Relaxed surfaces of Co2Be (I4/mmm)

Miller indices refer to the conventional cell with roughly a = 2.6 Å, c = 8.5 Å. A slab's termination, or an adsorbate's site, needn't be the most stable one. Unless it was free, the lattice is the bulk crystal's, which may come from another functional.

A (001) slab (4 Be and 8 Co atoms, net moment 11.3 μB), relaxed in r2SCAN with the first 6 atoms held:
12
Lattice="2.5653 0 0 0 2.5653 0 0 0 29.7699" pbc="T T F"
Be 1.283 1.283 11.29
Co 0 0 12.662
Co 1.283 1.283 14.199
Be 0 0 15.571
Co 1.283 1.283 16.942
Co 0 0 18.48
Be 0 0 7.176
Co 1.283 1.283 8.368
Co 0 0 9.917
Be 1.283 1.283 19.85
Co 0 0 21.251
Co 1.283 1.283 22.8

A (103) slab (6 Be and 12 Co atoms, net moment 17.4 μB), relaxed in r2SCAN:
18
Lattice="2.5653 0 0 -1.2826 5.7557 0 0 0 23.6326" pbc="T T F"
Co 0 4.226 6.981
Co 0 0.439 7.111
Be 1.283 2.289 7.124
Co 0 2.507 8.945
Be 1.283 0.629 8.954
Co 1.283 4.5 8.95
Co 0 0.773 10.822
Be 0 4.649 10.833
Co 1.283 2.778 10.923
Co 1.283 4.809 12.709
Co 1.283 1.059 12.811
Be 0 2.939 12.8
Be 0 1.203 14.679
Co 1.283 3.088 14.682
Co 0 5.081 14.688
Co 1.283 1.393 16.522
Be 1.283 5.298 16.509
Co 0 3.362 16.652

A (101) slab (10 Be and 20 Co atoms, net moment 28.5 μB), relaxed in r2SCAN:
30
Lattice="2.5653 0 0 0 8.9368 0 0 0 26.3066" pbc="T T F"
Be 0 8.84 7.206
Co 1.283 7.201 7.895
Co 0 2.94 7.976
Co 0 5.288 8.517
Co 1.283 0.97 8.604
Be 0 8.232 9.466
Be 1.283 3.76 9.591
Co 1.283 6.48 10.226
Co 0 2.052 10.293
Co 1.283 0.224 11.089
Co 0 4.705 11.121
Be 1.283 2.999 11.909
Be 0 7.444 11.867
Co 0 1.326 12.782
Co 1.283 5.794 12.768
Co 0 3.929 13.538
Co 1.283 8.397 13.525
Be 1.283 2.28 14.44
Be 0 6.725 14.398
Co 0 0.563 15.217
Co 1.283 5.018 15.186
Co 1.283 7.672 16.014
Co 0 3.243 16.081
Be 0 5.963 16.715
Be 1.283 1.492 16.84
Co 0 8.754 17.703
Co 1.283 4.435 17.789
Co 1.283 6.783 18.33
Co 0 2.522 18.412
Be 1.283 0.883 19.101

A (110) slab (6 Be and 12 Co atoms, net moment 17.8 μB), relaxed in r2SCAN:
18
Lattice="3.6278 0 0 -1.8139 4.2803 0 0 0 23.0896" pbc="T T F"
Be 0 0 7.011
Co 1.814 1.37 7.031
Co 0 2.911 7.031
Be 1.814 0 8.819
Co 0 1.373 8.822
Co 1.814 2.907 8.822
Be 0 0 10.633
Co 1.814 1.373 10.638
Co 0 2.907 10.638
Be 1.814 0 12.456
Co 0 1.373 12.451
Co 1.814 2.907 12.451
Be 0 0 14.271
Co 1.814 1.373 14.268
Co 0 2.907 14.268
Be 1.814 0 16.079
Co 0 1.37 16.058
Co 1.814 2.911 16.058

A (102) slab (20 Be and 40 Co atoms, net moment 59 μB), relaxed in r2SCAN:
60
Lattice="2.5653 0 0 0 19.9607 0 0 0 25.0218" pbc="T T F"
Be 0 0.112 7.316
Co 1.283 8.373 7.599
Co 1.283 18.268 7.55
Co 0 6.295 7.695
Co 0 16.288 7.702
Be 1.283 4.41 8.098
Be 1.283 14.365 8.091
Co 0 2.539 8.292
Co 0 12.523 8.345
Co 1.283 10.524 8.554
Co 1.283 0.688 8.973
Be 0 18.778 9.336
Be 0 8.79 9.386
Co 1.283 6.909 9.587
Co 1.283 16.892 9.603
Co 0 4.907 9.861
Co 0 14.894 9.852
Be 1.283 3.021 10.116
Be 1.283 12.998 10.142
Co 0 11.127 10.487
Co 0 1.247 10.884
Co 1.283 9.248 11.138
Co 1.283 19.214 11.142
Be 0 7.381 11.428
Be 0 17.352 11.439
Co 1.283 5.522 11.766
Co 1.283 15.494 11.767
Co 0 3.506 11.996
Co 0 13.483 11.967
Be 1.283 11.63 12.278
Be 1.283 1.737 12.744
Co 0 9.862 13.026
Co 0 19.844 13.055
Co 1.283 7.845 13.256
Co 1.283 17.834 13.255
Be 0 5.986 13.594
Be 0 15.976 13.583
Co 1.283 4.12 13.883
Co 1.283 14.114 13.88
Co 0 12.12 14.138
Co 0 2.24 14.535
Be 1.283 0.369 14.879
Be 1.283 10.346 14.906
Co 0 8.46 15.161
Co 0 18.434 15.169
Co 1.283 6.458 15.435
Co 1.283 16.436 15.419
Be 0 4.577 15.636
Be 0 14.55 15.685
Co 1.283 12.679 16.049
Co 1.283 2.843 16.468
Co 0 0.845 16.677
Co 0 10.828 16.73
Be 1.283 8.957 16.924
Be 1.283 18.963 16.93
Co 0 7.072 17.327
Co 0 17.04 17.32
Co 1.283 4.995 17.423
Co 1.283 15.06 17.472
Be 0 13.255 17.706

A (105) slab (16 Be and 32 Co atoms, net moment 46.7 μB), relaxed in r2SCAN:
48
Lattice="2.5653 0 0 0 15.4208 0 0 0 25.4127" pbc="T T F"
Be 0 0.083 7.215
Co 1.283 1.911 7.424
Co 0 9.544 7.524
Co 0 3.761 8.023
Co 1.283 11.417 8.058
Be 0 13.296 8.334
Be 1.283 5.534 8.478
Co 0 7.417 8.796
Co 1.283 15.075 8.882
Co 0 1.608 9.379
Co 1.283 9.325 9.472
Be 1.283 3.437 9.855
Be 0 11.164 9.882
Co 0 5.275 10.308
Co 1.283 12.995 10.253
Co 1.283 7.202 10.824
Co 0 14.911 10.88
Be 1.283 1.325 11.246
Be 0 9.02 11.338
Co 0 3.142 11.709
Co 1.283 10.853 11.717
Co 0 12.773 12.244
Co 1.283 5.058 12.299
Be 0 6.905 12.672
Be 1.283 14.577 12.741
Co 0 1.003 13.114
Co 1.283 8.71 13.168
Co 1.283 2.92 13.704
Co 0 10.63 13.696
Be 1.283 12.462 14.075
Be 0 4.737 14.167
Co 1.283 6.571 14.533
Co 0 14.281 14.589
Co 1.283 0.786 15.105
Co 0 8.487 15.16
Be 1.283 10.319 15.531
Be 0 2.625 15.558
Co 0 12.158 15.941
Co 1.283 4.454 16.034
Co 0 6.408 16.53
Co 1.283 14.066 16.617
Be 0 0.527 16.934
Be 1.283 8.186 17.079
Co 1.283 2.301 17.39
Co 0 10.066 17.355
Co 1.283 11.938 17.889
Co 0 4.151 17.989
Be 1.283 5.978 18.197

A (107) slab (10 Be and 20 Co atoms, net moment 29.1 μB), relaxed in r2SCAN:
30
Lattice="2.5653 0 0 -1.2826 9.9466 0 0 0 24.7912" pbc="T T F"
Co 0 2.429 7.107
Be 0 8.354 7.613
Co 1.283 4.212 7.881
Co 0 0.178 8.081
Be 0 6.019 8.43
Co 1.283 1.95 9.007
Co 1.283 7.712 9.222
Be 0 3.711 9.655
Co 0 9.557 10.02
Co 1.283 5.46 10.287
Be 0 1.34 10.789
Co 0 7.259 11.182
Co 1.283 3.114 11.428
Be 1.283 9.029 11.811
Co 0 4.942 12.224
Co 1.283 0.795 12.568
Be 1.283 6.654 12.98
Co 0 2.622 13.363
Co 0 8.424 13.609
Be 1.283 4.397 14.002
Co 0 0.276 14.504
Co 0 6.126 14.771
Be 1.283 2.025 15.137
Co 1.283 7.971 15.569
Co 0 3.786 15.784
Be 0 9.664 16.361
Co 1.283 5.559 16.71
Co 0 1.524 16.91
Be 0 7.329 17.178
Co 1.283 3.308 17.684

A (100) slab (8 Be and 16 Co atoms, net moment 23.5 μB), relaxed in r2SCAN:
24
Lattice="2.5653 0 0 0 8.5607 0 0 0 22.9985" pbc="T T F"
Co 0 3.078 7.048
Co 0 5.483 7.048
Be 0 0 7.154
Co 1.283 1.409 8.227
Co 1.283 7.151 8.227
Be 1.283 4.28 8.413
Be 0 0 9.51
Co 0 2.876 9.591
Co 0 5.684 9.591
Be 1.283 4.28 10.83
Co 1.283 1.352 10.855
Co 1.283 7.209 10.855
Co 0 2.929 12.143
Co 0 5.632 12.143
Be 0 0 12.169
Co 1.283 1.404 13.407
Co 1.283 7.157 13.407
Be 1.283 4.28 13.488
Be 0 0 14.585
Co 0 2.871 14.771
Co 0 5.69 14.771
Be 1.283 4.28 15.844
Co 1.283 1.202 15.951
Co 1.283 7.358 15.951
